Relaxed structures from a DFT study of these cases:
- the etch reaction Pt(s) + 2 HCl(g) + 2 NH3(g) → PtCl2(NH3)2(g) + H2(g) of bulk Pt (Fm-3m)
- the added Pt atom (originally bonded to 3 Pt) carrying 2 Cl and 2 NH3 on Pt(111) with an adatom
- the added Pt atom (originally bonded to 3 Pt) carrying 2 Cl and 1 NH3 on Pt(111) with an adatom
- the reaction Pt* + 2 HCl(g) + 2 NH3(g) → PtCl2(NH3)2(g) + H2(g) at the added Pt atom (originally bonded to 3 Pt) on Pt(111) with an adatom
- the reaction PtCl2(NH3)* + NH3(g) → PtCl2(NH3)2* at the added Pt atom (originally bonded to 3 Pt) on Pt(111) with an adatom
- the reaction PtCl2(NH3)2* → PtCl2(NH3)2(g) at the added Pt atom (originally bonded to 3 Pt) on Pt(111) with an adatom

They can include metastable forms and reference structures, such as a clean host or a free molecule. Learned potentials proposed many of the starting structures, and made any amorphous part.

A slab (2 Cl, 6 H, 2 N and 76 Pt atoms, net moment 16.9 μB), relaxed in r2SCAN+rVV10 with the first 25 atoms held:
86
Lattice="13.878 0 0 6.939 12.0187 0 0 0 27.5" pbc="T T F"
Pt 1.388 0.801 6
Pt 4.163 0.801 6
Pt 6.939 0.801 6
Pt 9.715 0.801 6
Pt 12.49 0.801 6
Pt 2.776 3.205 6
Pt 5.551 3.205 6
Pt 8.327 3.205 6
Pt 11.102 3.205 6
Pt 13.878 3.205 6
Pt 4.163 5.609 6
Pt 6.939 5.609 6
Pt 9.715 5.609 6
Pt 12.49 5.609 6
Pt 15.266 5.609 6
Pt 5.551 8.012 6
Pt 8.327 8.012 6
Pt 11.102 8.012 6
Pt 13.878 8.012 6
Pt 16.654 8.012 6
Pt 6.939 10.416 6
Pt 9.715 10.416 6
Pt 12.49 10.416 6
Pt 15.266 10.416 6
Pt 18.041 10.416 6
Pt 2.931 1.725 8.301
Pt 5.707 1.728 8.3
Pt 8.484 1.731 8.299
Pt 11.256 1.737 8.288
Pt 14.034 1.728 8.295
Pt 4.318 4.115 8.285
Pt 7.099 4.117 8.296
Pt 9.856 4.131 8.301
Pt 12.638 4.125 8.277
Pt 15.422 4.117 8.297
Pt 5.706 6.512 8.287
Pt 8.477 6.526 8.333
Pt 11.251 6.529 8.304
Pt 14.031 6.516 8.282
Pt 16.81 6.516 8.28
Pt 7.112 8.902 8.346
Pt 9.877 8.907 8.348
Pt 12.64 8.936 8.289
Pt 15.42 8.933 8.284
Pt 18.206 8.937 8.284
Pt 8.484 11.329 8.278
Pt 11.251 11.345 8.285
Pt 19.59 11.341 8.276
Pt 14.029 11.35 8.294
Pt 16.806 11.354 8.29
Pt 5.874 0.248 10.607
Pt 8.643 0.234 10.607
Pt 11.415 0.249 10.585
Pt 0.318 0.263 10.589
Pt 3.099 0.262 10.601
Pt 1.702 2.647 10.605
Pt 4.474 2.639 10.611
Pt 7.239 2.613 10.621
Pt 10.022 2.608 10.61
Pt 12.805 2.637 10.594
Pt 3.077 5.041 10.59
Pt 5.829 5.017 10.553
Pt 8.648 5.003 10.589
Pt 11.441 5.014 10.553
Pt 14.195 5.04 10.591
Pt 4.435 7.458 10.557
Pt 12.848 7.455 10.563
Pt 15.583 7.452 10.576
Pt 5.843 9.91 10.576
Pt 8.643 9.924 10.583
Pt 11.448 9.904 10.585
Pt 14.207 9.863 10.584
Pt 16.966 9.865 10.579
Pt 7.199 7.504 10.665
Pt 10.074 7.506 10.668
H 7.268 3.441 12.872
H 10.024 3.457 12.879
Cl 7.007 7.214 13.044
Cl 10.225 7.237 13.051
Pt 8.627 5.609 13.328
H 6.253 4.613 13.383
H 11.016 4.651 13.376
N 7.159 4.186 13.587
N 10.118 4.209 13.587
H 7.12 3.77 14.514
H 10.17 3.802 14.517

A slab (2 Cl, 6 H, 2 N and 76 Pt atoms), relaxed in r2SCAN+rVV10 with the first 25 atoms held:
86
Lattice="13.878 0 0 6.939 12.0187 0 0 0 27.5" pbc="T T F"
Pt 1.388 0.801 6
Pt 4.163 0.801 6
Pt 6.939 0.801 6
Pt 9.715 0.801 6
Pt 12.49 0.801 6
Pt 2.776 3.205 6
Pt 5.551 3.205 6
Pt 8.327 3.205 6
Pt 11.102 3.205 6
Pt 13.878 3.205 6
Pt 4.163 5.609 6
Pt 6.939 5.609 6
Pt 9.715 5.609 6
Pt 12.49 5.609 6
Pt 15.266 5.609 6
Pt 5.551 8.012 6
Pt 8.327 8.012 6
Pt 11.102 8.012 6
Pt 13.878 8.012 6
Pt 16.654 8.012 6
Pt 6.939 10.416 6
Pt 9.715 10.416 6
Pt 12.49 10.416 6
Pt 15.266 10.416 6
Pt 18.041 10.416 6
Pt 2.767 1.412 8.296
Pt 5.528 1.378 8.287
Pt 8.327 1.384 8.266
Pt 11.125 1.378 8.286
Pt 13.885 1.412 8.296
Pt 6.943 3.798 8.302
Pt 9.71 3.797 8.302
Pt 15.265 3.81 8.285
Pt 5.542 6.209 8.292
Pt 8.326 6.224 8.272
Pt 11.111 6.208 8.292
Pt 13.88 6.195 8.296
Pt 16.65 6.195 8.296
Pt 6.933 8.63 8.281
Pt 9.72 8.63 8.281
Pt 12.496 8.606 8.297
Pt 15.265 8.609 8.3
Pt 18.034 8.606 8.297
Pt 8.326 11.025 8.3
Pt 11.093 11.012 8.301
Pt 13.871 11.006 8.294
Pt 16.659 11.006 8.294
Pt 19.437 11.012 8.3
Pt 4.206 3.805 8.377
Pt 12.446 3.805 8.378
Pt 6.925 1.963 10.528
Pt 9.725 1.962 10.528
Pt 8.326 4.411 10.546
Pt 6.921 6.837 10.529
Pt 9.731 6.837 10.529
Pt 4.141 1.948 10.611
Pt 12.51 1.947 10.611
Pt 1.386 1.97 10.613
Pt 2.746 4.376 10.604
Pt 13.905 4.376 10.604
Pt 4.147 6.806 10.588
Pt 12.504 6.806 10.588
Pt 15.265 6.794 10.598
Pt 5.54 9.205 10.601
Pt 8.326 9.214 10.594
Pt 11.111 9.205 10.601
Pt 13.882 9.198 10.606
Pt 16.647 9.198 10.606
Pt 6.94 11.592 10.61
Pt 9.711 11.592 10.61
Pt 12.49 11.588 10.604
Pt 15.264 11.59 10.594
Pt 18.039 11.588 10.604
Pt 5.496 4.361 10.735
Pt 11.154 4.36 10.736
H 9.125 2.005 12.912
H 9.143 6.903 12.95
H 7.493 2.007 12.975
H 7.51 6.905 12.954
Cl 6.013 4.457 13.169
Cl 10.64 4.456 13.169
Pt 8.326 4.456 13.295
N 8.327 2.407 13.423
N 8.327 6.505 13.431
H 8.364 2.099 14.392
H 8.33 6.813 14.401

A slab (2 Cl, 6 H, 2 N and 76 Pt atoms, net moment 20.2 μB), relaxed in r2SCAN+rVV10 with the first 25 atoms held:
86
Lattice="13.878 0 0 6.939 12.0187 0 0 0 27.5" pbc="T T F"
Pt 1.388 0.801 6
Pt 4.163 0.801 6
Pt 6.939 0.801 6
Pt 9.715 0.801 6
Pt 12.49 0.801 6
Pt 2.776 3.205 6
Pt 5.551 3.205 6
Pt 8.327 3.205 6
Pt 11.102 3.205 6
Pt 13.878 3.205 6
Pt 4.163 5.609 6
Pt 6.939 5.609 6
Pt 9.715 5.609 6
Pt 12.49 5.609 6
Pt 15.266 5.609 6
Pt 5.551 8.012 6
Pt 8.327 8.012 6
Pt 11.102 8.012 6
Pt 13.878 8.012 6
Pt 16.654 8.012 6
Pt 6.939 10.416 6
Pt 9.715 10.416 6
Pt 12.49 10.416 6
Pt 15.266 10.416 6
Pt 18.041 10.416 6
Pt 2.771 1.409 8.295
Pt 5.536 1.396 8.282
Pt 8.327 1.398 8.271
Pt 11.115 1.395 8.283
Pt 13.879 1.41 8.295
Pt 6.945 3.803 8.306
Pt 9.708 3.803 8.307
Pt 15.264 3.802 8.283
Pt 5.553 6.204 8.291
Pt 8.325 6.215 8.281
Pt 11.098 6.205 8.29
Pt 13.871 6.193 8.291
Pt 16.659 6.193 8.29
Pt 6.939 8.625 8.278
Pt 9.711 8.625 8.278
Pt 12.485 8.611 8.286
Pt 15.266 8.607 8.288
Pt 18.045 8.611 8.287
Pt 8.324 11.024 8.3
Pt 11.094 11.018 8.294
Pt 13.873 11.019 8.288
Pt 16.659 11.02 8.289
Pt 19.434 11.018 8.296
Pt 4.207 3.806 8.366
Pt 12.444 3.806 8.365
Pt 6.921 1.976 10.541
Pt 9.726 1.974 10.544
Pt 6.918 6.847 10.536
Pt 9.731 6.847 10.535
Pt 1.385 1.978 10.606
Pt 4.141 1.957 10.606
Pt 12.507 1.957 10.609
Pt 2.744 4.383 10.598
Pt 8.324 4.417 10.57
Pt 13.902 4.383 10.599
Pt 4.147 6.808 10.576
Pt 12.501 6.807 10.576
Pt 15.264 6.798 10.577
Pt 5.537 9.214 10.591
Pt 8.325 9.221 10.591
Pt 11.112 9.213 10.59
Pt 13.881 9.205 10.582
Pt 16.645 9.205 10.583
Pt 6.939 11.6 10.603
Pt 9.711 11.599 10.601
Pt 12.49 11.6 10.591
Pt 15.263 11.605 10.583
Pt 18.037 11.6 10.594
Pt 5.509 4.371 10.719
Pt 11.138 4.37 10.72
H 9.127 2.02 12.928
H 7.494 2.02 12.997
H 7.505 6.909 12.971
H 9.14 6.911 12.964
Cl 6.013 4.465 13.213
Cl 10.641 4.468 13.211
Pt 8.327 4.466 13.32
N 8.33 2.418 13.443
N 8.325 6.514 13.447
H 8.371 2.106 14.411
H 8.328 6.825 14.416

A slab (2 Cl, 6 H, 2 N and 76 Pt atoms), relaxed in r2SCAN+rVV10 with the first 25 atoms held:
86
Lattice="13.878 0 0 6.939 12.0187 0 0 0 27.5" pbc="T T F"
Pt 1.388 0.801 6
Pt 4.163 0.801 6
Pt 6.939 0.801 6
Pt 9.715 0.801 6
Pt 12.49 0.801 6
Pt 2.776 3.205 6
Pt 5.551 3.205 6
Pt 8.327 3.205 6
Pt 11.102 3.205 6
Pt 13.878 3.205 6
Pt 4.163 5.609 6
Pt 6.939 5.609 6
Pt 9.715 5.609 6
Pt 12.49 5.609 6
Pt 15.266 5.609 6
Pt 5.551 8.012 6
Pt 8.327 8.012 6
Pt 11.102 8.012 6
Pt 13.878 8.012 6
Pt 16.654 8.012 6
Pt 6.939 10.416 6
Pt 9.715 10.416 6
Pt 12.49 10.416 6
Pt 15.266 10.416 6
Pt 18.041 10.416 6
Pt 2.957 1.704 8.305
Pt 5.712 1.704 8.303
Pt 8.477 1.693 8.291
Pt 11.277 1.682 8.277
Pt 14.061 1.702 8.281
Pt 4.332 4.093 8.303
Pt 7.106 4.102 8.305
Pt 9.877 4.09 8.291
Pt 12.652 4.111 8.312
Pt 15.439 4.1 8.29
Pt 5.706 6.493 8.291
Pt 8.482 6.506 8.292
Pt 14.056 6.51 8.292
Pt 16.828 6.496 8.299
Pt 7.096 8.922 8.277
Pt 9.888 8.898 8.314
Pt 12.667 8.917 8.293
Pt 15.441 8.914 8.294
Pt 18.206 8.905 8.299
Pt 8.506 11.322 8.282
Pt 11.272 11.318 8.291
Pt 14.041 11.323 8.299
Pt 16.817 11.313 8.299
Pt 19.602 11.315 8.295
Pt 11.268 6.503 8.381
Pt 10.05 2.551 10.537
Pt 7.236 7.423 10.537
Pt 0.35 0.198 10.59
Pt 3.125 0.205 10.604
Pt 5.895 0.204 10.614
Pt 8.668 0.188 10.612
Pt 11.449 0.18 10.602
Pt 1.743 2.598 10.603
Pt 4.505 2.598 10.626
Pt 7.257 2.579 10.618
Pt 12.86 2.561 10.56
Pt 3.127 4.998 10.614
Pt 5.864 4.991 10.618
Pt 8.646 4.989 10.571
Pt 14.27 5.003 10.583
Pt 4.498 7.408 10.612
Pt 12.883 7.436 10.577
Pt 15.631 7.415 10.6
Pt 5.883 9.818 10.604
Pt 14.24 9.826 10.601
Pt 17.004 9.813 10.608
Pt 8.65 9.851 10.562
Pt 11.47 9.852 10.585
Pt 11.499 4.978 10.668
Pt 10.062 7.464 10.67
H 8.027 3.001 12.839
H 6.624 5.421 12.837
Cl 11.385 4.71 13.044
Cl 9.772 7.488 13.045
Pt 9.175 5.284 13.32
H 9.533 2.734 13.413
H 7.138 6.859 13.419
N 8.695 3.296 13.578
N 7.211 5.852 13.579
H 8.323 3.057 14.493
H 6.818 5.642 14.492

A slab (2 Cl, 6 H, 2 N and 76 Pt atoms, net moment 17 μB), relaxed in r2SCAN+rVV10 with the first 25 atoms held:
86
Lattice="13.878 0 0 6.939 12.0187 0 0 0 27.5" pbc="T T F"
Pt 1.388 0.801 6
Pt 4.163 0.801 6
Pt 6.939 0.801 6
Pt 9.715 0.801 6
Pt 12.49 0.801 6
Pt 2.776 3.205 6
Pt 5.551 3.205 6
Pt 8.327 3.205 6
Pt 11.102 3.205 6
Pt 13.878 3.205 6
Pt 4.163 5.609 6
Pt 6.939 5.609 6
Pt 9.715 5.609 6
Pt 12.49 5.609 6
Pt 15.266 5.609 6
Pt 5.551 8.012 6
Pt 8.327 8.012 6
Pt 11.102 8.012 6
Pt 13.878 8.012 6
Pt 16.654 8.012 6
Pt 6.939 10.416 6
Pt 9.715 10.416 6
Pt 12.49 10.416 6
Pt 15.266 10.416 6
Pt 18.041 10.416 6
Pt 2.959 1.708 8.3
Pt 5.716 1.707 8.302
Pt 8.476 1.709 8.287
Pt 11.274 1.702 8.274
Pt 14.054 1.712 8.275
Pt 4.337 4.095 8.303
Pt 7.108 4.103 8.307
Pt 9.872 4.1 8.297
Pt 12.646 4.122 8.316
Pt 15.44 4.104 8.288
Pt 5.718 6.484 8.288
Pt 8.488 6.498 8.297
Pt 14.046 6.505 8.291
Pt 16.829 6.496 8.296
Pt 7.112 8.909 8.274
Pt 9.895 8.888 8.314
Pt 12.659 8.909 8.29
Pt 15.434 8.908 8.286
Pt 18.215 8.899 8.289
Pt 8.51 11.314 8.275
Pt 11.275 11.317 8.288
Pt 14.043 11.324 8.295
Pt 16.817 11.322 8.29
Pt 19.602 11.316 8.285
Pt 11.262 6.5 8.388
Pt 10.049 2.555 10.541
Pt 7.239 7.42 10.542
Pt 0.355 0.202 10.568
Pt 3.13 0.206 10.594
Pt 5.899 0.204 10.607
Pt 8.669 0.19 10.6
Pt 11.447 0.184 10.582
Pt 1.746 2.602 10.596
Pt 4.51 2.6 10.623
Pt 7.26 2.58 10.623
Pt 12.862 2.558 10.56
Pt 3.129 5.001 10.609
Pt 5.866 4.992 10.624
Pt 8.649 4.991 10.585
Pt 14.269 5.004 10.582
Pt 4.501 7.408 10.6
Pt 12.882 7.434 10.583
Pt 15.63 7.416 10.59
Pt 5.886 9.817 10.581
Pt 11.471 9.85 10.581
Pt 14.241 9.824 10.588
Pt 17.004 9.814 10.581
Pt 8.648 9.855 10.558
Pt 11.497 4.977 10.674
Pt 10.061 7.462 10.674
H 8.028 3.011 12.837
H 6.621 5.444 12.838
Cl 11.376 4.714 13.056
Cl 9.768 7.495 13.056
Pt 9.168 5.293 13.335
H 9.525 2.743 13.441
H 7.135 6.873 13.445
N 8.684 3.306 13.589
N 7.204 5.864 13.59
H 8.294 3.068 14.497
H 6.803 5.642 14.498

A slab (75 Pt atoms), relaxed in r2SCAN+rVV10 with the first 25 atoms held:
75
Lattice="13.878 0 0 6.939 12.0187 0 0 0 27.5" pbc="T T F"
Pt 1.388 0.801 6
Pt 4.163 0.801 6
Pt 6.939 0.801 6
Pt 9.715 0.801 6
Pt 12.49 0.801 6
Pt 2.776 3.205 6
Pt 5.551 3.205 6
Pt 8.327 3.205 6
Pt 11.102 3.205 6
Pt 13.878 3.205 6
Pt 4.163 5.609 6
Pt 6.939 5.609 6
Pt 9.715 5.609 6
Pt 12.49 5.609 6
Pt 15.266 5.609 6
Pt 5.551 8.012 6
Pt 8.327 8.012 6
Pt 11.102 8.012 6
Pt 13.878 8.012 6
Pt 16.654 8.012 6
Pt 6.939 10.416 6
Pt 9.715 10.416 6
Pt 12.49 10.416 6
Pt 15.266 10.416 6
Pt 18.041 10.416 6
Pt 2.965 1.72 8.298
Pt 5.74 1.719 8.298
Pt 8.516 1.719 8.298
Pt 11.291 1.719 8.298
Pt 14.067 1.719 8.298
Pt 4.353 4.123 8.298
Pt 7.128 4.123 8.298
Pt 9.904 4.123 8.298
Pt 12.68 4.122 8.298
Pt 15.455 4.123 8.299
Pt 5.74 6.526 8.298
Pt 8.517 6.527 8.298
Pt 11.292 6.526 8.298
Pt 14.067 6.526 8.298
Pt 16.843 6.527 8.299
Pt 7.128 8.93 8.298
Pt 9.904 8.93 8.298
Pt 12.68 8.93 8.298
Pt 15.456 8.93 8.299
Pt 18.231 8.93 8.298
Pt 8.516 11.335 8.298
Pt 11.292 11.334 8.298
Pt 14.067 11.333 8.298
Pt 16.843 11.334 8.299
Pt 19.619 11.334 8.299
Pt 0.38 0.234 10.597
Pt 3.156 0.234 10.596
Pt 5.931 0.233 10.596
Pt 8.707 0.233 10.596
Pt 11.482 0.234 10.597
Pt 1.768 2.638 10.597
Pt 4.543 2.638 10.597
Pt 7.318 2.637 10.596
Pt 10.094 2.637 10.597
Pt 12.87 2.637 10.597
Pt 3.156 5.042 10.597
Pt 5.931 5.041 10.597
Pt 8.707 5.041 10.596
Pt 11.482 5.04 10.597
Pt 14.258 5.041 10.597
Pt 4.544 7.445 10.597
Pt 7.319 7.445 10.596
Pt 10.095 7.445 10.596
Pt 12.87 7.444 10.597
Pt 15.646 7.445 10.597
Pt 5.931 9.849 10.597
Pt 8.707 9.849 10.596
Pt 11.483 9.848 10.596
Pt 14.258 9.848 10.597
Pt 17.034 9.848 10.597

A slab (75 Pt atoms, net moment 24.6 μB), relaxed in r2SCAN+rVV10 with the first 25 atoms held:
75
Lattice="13.878 0 0 6.939 12.0187 0 0 0 27.5" pbc="T T F"
Pt 1.388 0.801 6
Pt 4.163 0.801 6
Pt 6.939 0.801 6
Pt 9.715 0.801 6
Pt 12.49 0.801 6
Pt 2.776 3.205 6
Pt 5.551 3.205 6
Pt 8.327 3.205 6
Pt 11.102 3.205 6
Pt 13.878 3.205 6
Pt 4.163 5.609 6
Pt 6.939 5.609 6
Pt 9.715 5.609 6
Pt 12.49 5.609 6
Pt 15.266 5.609 6
Pt 5.551 8.012 6
Pt 8.327 8.012 6
Pt 11.102 8.012 6
Pt 13.878 8.012 6
Pt 16.654 8.012 6
Pt 6.939 10.416 6
Pt 9.715 10.416 6
Pt 12.49 10.416 6
Pt 15.266 10.416 6
Pt 18.041 10.416 6
Pt 2.985 1.728 8.293
Pt 5.761 1.729 8.294
Pt 8.537 1.729 8.294
Pt 11.313 1.728 8.293
Pt 14.088 1.728 8.294
Pt 4.373 4.133 8.294
Pt 7.149 4.132 8.294
Pt 9.924 4.132 8.294
Pt 12.7 4.133 8.294
Pt 15.476 4.132 8.293
Pt 5.762 6.537 8.294
Pt 8.537 6.536 8.294
Pt 11.312 6.536 8.294
Pt 14.087 6.536 8.294
Pt 16.863 6.535 8.294
Pt 7.15 8.939 8.294
Pt 9.926 8.939 8.295
Pt 12.7 8.94 8.294
Pt 15.475 8.939 8.294
Pt 18.251 8.94 8.293
Pt 8.537 11.342 8.294
Pt 11.313 11.344 8.294
Pt 14.088 11.344 8.293
Pt 16.863 11.343 8.294
Pt 19.639 11.343 8.293
Pt 0.42 0.25 10.587
Pt 3.195 0.251 10.587
Pt 5.971 0.252 10.587
Pt 8.747 0.252 10.588
Pt 11.521 0.251 10.587
Pt 1.807 2.654 10.586
Pt 4.582 2.655 10.587
Pt 7.359 2.655 10.587
Pt 10.135 2.655 10.587
Pt 12.909 2.655 10.587
Pt 3.194 5.059 10.587
Pt 5.969 5.058 10.587
Pt 8.746 5.059 10.588
Pt 11.521 5.059 10.588
Pt 14.297 5.059 10.587
Pt 4.582 7.464 10.586
Pt 7.359 7.462 10.588
Pt 10.134 7.462 10.59
Pt 12.91 7.463 10.588
Pt 15.685 7.462 10.588
Pt 5.972 9.866 10.587
Pt 8.747 9.865 10.588
Pt 11.522 9.866 10.588
Pt 14.298 9.867 10.587
Pt 17.073 9.865 10.587

A molecule (2 Cl, 6 H, 2 N and 1 Pt atoms), relaxed in r2SCAN+rVV10:
11
pbc="F F F"
Pt 0 0 0
Cl -1.213 1.658 -1.024
Cl 1.211 -1.657 1.028
N 1.46 1.349 0.427
H 1.437 1.591 1.413
H 1.313 2.193 -0.12
H 2.375 0.958 0.224
N -1.46 -1.349 -0.428
H -1.361 -2.161 0.176
H -1.384 -1.652 -1.394
H -2.377 -0.93 -0.303
